Relaxed structures from a DFT study of a Si dangling bond (backed by three Si) near the interface of HfO2 on Si(001)

They can include metastable forms and reference structures, such as a clean host or a free molecule. Learned potentials proposed many of the starting structures, and made any amorphous part.

A reaction's end (H5Hf39O91Si104, net moment 1 μB), relaxed in HSE06:
239
Lattice="10.8885 0 0 0 10.8885 0 -0.3885 -0.5417 31.6355" pbc="T T T"
O 1.343 9.355 0.188
O 1.19 4.139 0.312
Si 7.643 8.396 0.404
Si 0.172 10.482 0.409
Si 5.377 10.724 0.452
Si 2.412 3.077 0.559
Si 5.839 4.974 0.74
Si 10.875 5.19 0.665
Si 2.401 8.226 0.717
Si 7.452 3.185 0.773
Si 1.24 1.317 1.691
Si 9.336 9.485 1.708
Si 6.543 1.343 1.875
Si 9.31 4.036 1.945
Si 3.983 4.108 1.942
Si 6.699 6.801 1.907
Si 3.938 9.512 1.898
Si 1.144 6.749 1.985
Si 8.024 -0.016 3.127
Si 2.554 0.022 3.188
Si 10.732 2.606 3.155
Si 5.286 8.128 3.241
Si 10.632 8.156 3.214
Si 5.22 2.663 3.301
Si 2.593 5.445 3.284
Si 8.053 5.479 3.306
Si 1.196 4.016 4.537
Si 1.163 9.527 4.529
Si 6.673 9.518 4.536
Si 3.875 1.32 4.639
Si 9.362 1.309 4.554
Si 6.632 4.069 4.583
Si 3.916 6.81 4.635
Si 9.384 6.809 4.665
Si 5.293 -0.041 5.922
Si 10.704 -0.034 5.932
Si 8.008 2.693 5.913
Si 10.759 5.399 5.929
Si 2.522 8.173 5.929
Si 2.526 2.698 5.961
Si 5.273 5.42 5.96
Si 7.989 8.171 5.953
Si 1.165 1.335 7.296
Si 6.64 1.332 7.287
Si 3.902 4.057 7.315
Si 9.37 4.055 7.273
Si 1.2 6.774 7.303
Si 6.636 6.798 7.297
Si 3.917 9.504 7.28
Si 9.354 9.506 7.318
Si 2.552 -0.022 8.62
Si 8.015 5.43 8.618
Si 7.988 -0.024 8.668
Si 5.275 2.686 8.655
Si 10.712 2.707 8.652
Si 2.554 5.424 8.679
Si 5.262 8.138 8.651
Si 10.707 8.123 8.66
Si 3.886 1.325 10.005
Si 9.357 1.349 10.004
Si 1.178 4.059 10.034
Si 6.654 4.083 9.971
Si 3.929 6.777 10.028
Si 9.35 6.759 10.032
Si 1.213 9.492 9.976
Si 6.613 9.495 10.025
Si -0.139 -0.023 11.31
Si 8.014 2.749 11.332
Si 5.228 -0.036 11.37
Si 2.541 2.687 11.38
Si 5.292 5.397 11.364
Si 10.72 5.422 11.415
Si 2.563 8.149 11.358
Si 7.949 8.09 11.38
Si 6.579 1.429 12.613
Si 9.379 9.493 12.607
Si 1.181 1.314 12.737
Si 3.933 4.037 12.721
Si 1.253 6.779 12.739
Si 9.355 4.058 12.781
Si 6.59 6.733 12.799
Si 3.884 9.482 12.772
Si 7.971 0.031 13.791
Si -0.163 8.15 13.997
Si 2.542 -0.011 14.124
Si -0.146 2.682 14.12
Si 5.272 2.697 14.119
Si 2.635 5.403 14.104
Si 7.964 5.37 14.167
Si 5.184 8.076 14.158
Si 6.675 9.58 15.142
Si 9.217 1.306 15.277
Si 9.434 6.755 15.367
Si 3.962 1.293 15.524
Si 1.3 4.012 15.459
Si 6.586 4.029 15.586
Si 1.302 9.548 15.648
Si 3.886 6.708 15.679
Si 8.114 8.34 16.426
Si 10.309 -0.273 16.557
Si 0.216 5.704 16.626
Si 5.547 -0.018 16.73
Si 1.836 7.429 16.668
Si 7.671 2.296 16.752
H 2.233 10.005 16.809
Si 2.912 2.937 16.865
Si 5.14 5.186 17.106
O 9.183 9.476 17.188
O 6.623 1.118 17.286
O 6.984 7.651 17.322
O 4.024 3.998 17.542
H 8.373 2.825 17.945
O 10.55 0.442 18.024
O 5.018 9.904 17.959
O -0.128 5.319 18.154
O 2.326 2.312 18.252
O 1.782 7.787 18.286
O 5.741 5.735 18.525
H 0.899 7.839 18.667
Hf 6.007 8.002 19.045
Hf 9.225 10.246 19.315
O 7.745 8.967 19.413
Hf 0.994 1.4 19.453
O 3.992 7.901 19.602
O 1.669 10.335 19.577
Hf 3.679 9.987 19.689
O 10.558 2.821 19.805
O 8.069 0.897 19.895
O 4.314 1.064 19.939
O 8.582 6.142 19.855
Hf 10.096 4.833 19.961
O 5.964 3.011 20.052
Hf 3.935 3.173 20.216
O 10.155 8.733 20.255
O 2.488 4.57 20.483
Hf 6.83 4.959 20.462
O 5.502 9.755 20.615
O 8.496 3.769 20.661
O 10.472 0.371 20.784
Hf 6.229 0.918 20.779
O 6.543 7.128 20.76
O 2.084 1.992 21.057
O 4.817 5.066 21.058
Hf 3.343 6.626 21.122
Hf 8.412 7.85 21.178
Hf 9.207 2 21.393
O 0.345 5.278 21.526
Hf 0.865 9.585 21.475
O 1.524 7.648 21.572
O 2.956 10.067 21.629
O 7.652 9.866 21.878
O 7.311 1.931 22.205
O 4.039 2.89 22.24
Hf 1.66 3.816 22.28
O 4.424 7.669 22.329
O 9.142 6.339 22.423
O 6.897 4.931 22.511
O 5.241 0.473 22.648
O -0.224 2.828 22.564
Hf 3.199 0.864 22.735
Hf 5.714 9.103 22.739
O 10.173 8.724 22.81
O 3.034 5.451 22.925
Hf 0.163 6.764 22.99
Hf 5.006 4.543 23.224
O 1.077 -0.25 23.267
O 7.429 7.958 23.256
O 9.244 0.764 23.397
O 2.041 2.257 23.668
Hf 8.626 9.757 23.714
Hf 7.843 6.008 24.025
Hf 0.218 1.485 24.089
Hf 6.771 1.49 24.111
O 0.87 5.051 24.057
O 1.629 7.742 24.34
O 5.925 3.233 24.423
O 6.695 10.357 24.405
O 3.311 -0.248 24.494
O 5.744 5.991 24.523
O 9.941 6.655 24.839
O 4.992 8.592 24.755
Hf 2.616 6.012 24.942
O 3.661 4.266 25.08
O 8.556 4.416 25.229
Hf 1.667 9.588 25.264
O 0.263 2.864 25.545
O 5.149 1.317 25.62
O 8.873 9.61 25.705
O 0.743 0.41 25.793
O 7.993 1.517 25.771
Hf 10.527 4.806 25.771
O 7.667 7.038 25.852
Hf 4.789 10.263 25.9
Hf 5.693 7.255 26.104
Hf 4.411 3.012 26.37
O 1.423 5.672 26.543
O 3.67 6.839 26.484
Hf 9.428 7.772 26.57
O 0.358 8.722 26.73
O 3.064 9.494 26.786
Hf 7.827 3.285 26.877
O 5.963 4.174 26.911
O 6.24 9.189 27.051
Hf 8.036 -0.137 27.319
O 2.545 2.695 27.337
Hf 0.511 1.829 27.362
O 9.806 3.39 27.367
O 9.917 5.993 27.515
O 9.848 0.496 27.864
O 4.521 0.302 27.956
O 7.136 1.692 28.041
Hf 2.356 6.661 28.116
O 6.128 6.726 28.123
O 8.925 8.903 28.214
O 1.456 0.218 28.554
O 3.702 5.281 28.675
Hf -0.05 9.724 28.692
O 4.759 2.94 28.785
O 7.846 4.322 28.751
Hf 3.139 9.926 28.806
Hf 5.872 4.877 28.896
Hf 10.128 4.629 29.028
O 1.662 8.455 28.99
O 0.567 2.978 29.087
O 6.959 -0.456 29.187
Hf 2.543 3.611 29.156
O 1.234 5.359 29.183
Hf 6.374 8.475 29.182
Hf 5.661 1.153 29.282
O 4.398 8.45 29.261
O 7.488 7.375 30.515
O 10.238 10.236 30.525
O 4.465 -0.015 30.673
O 2.781 2.444 30.763
O 5.381 4.848 30.815
H 7.28 2.299 30.933
O 9.801 5.113 30.921
H 2.665 7.006 31.2
O 6.102 9.034 31.619
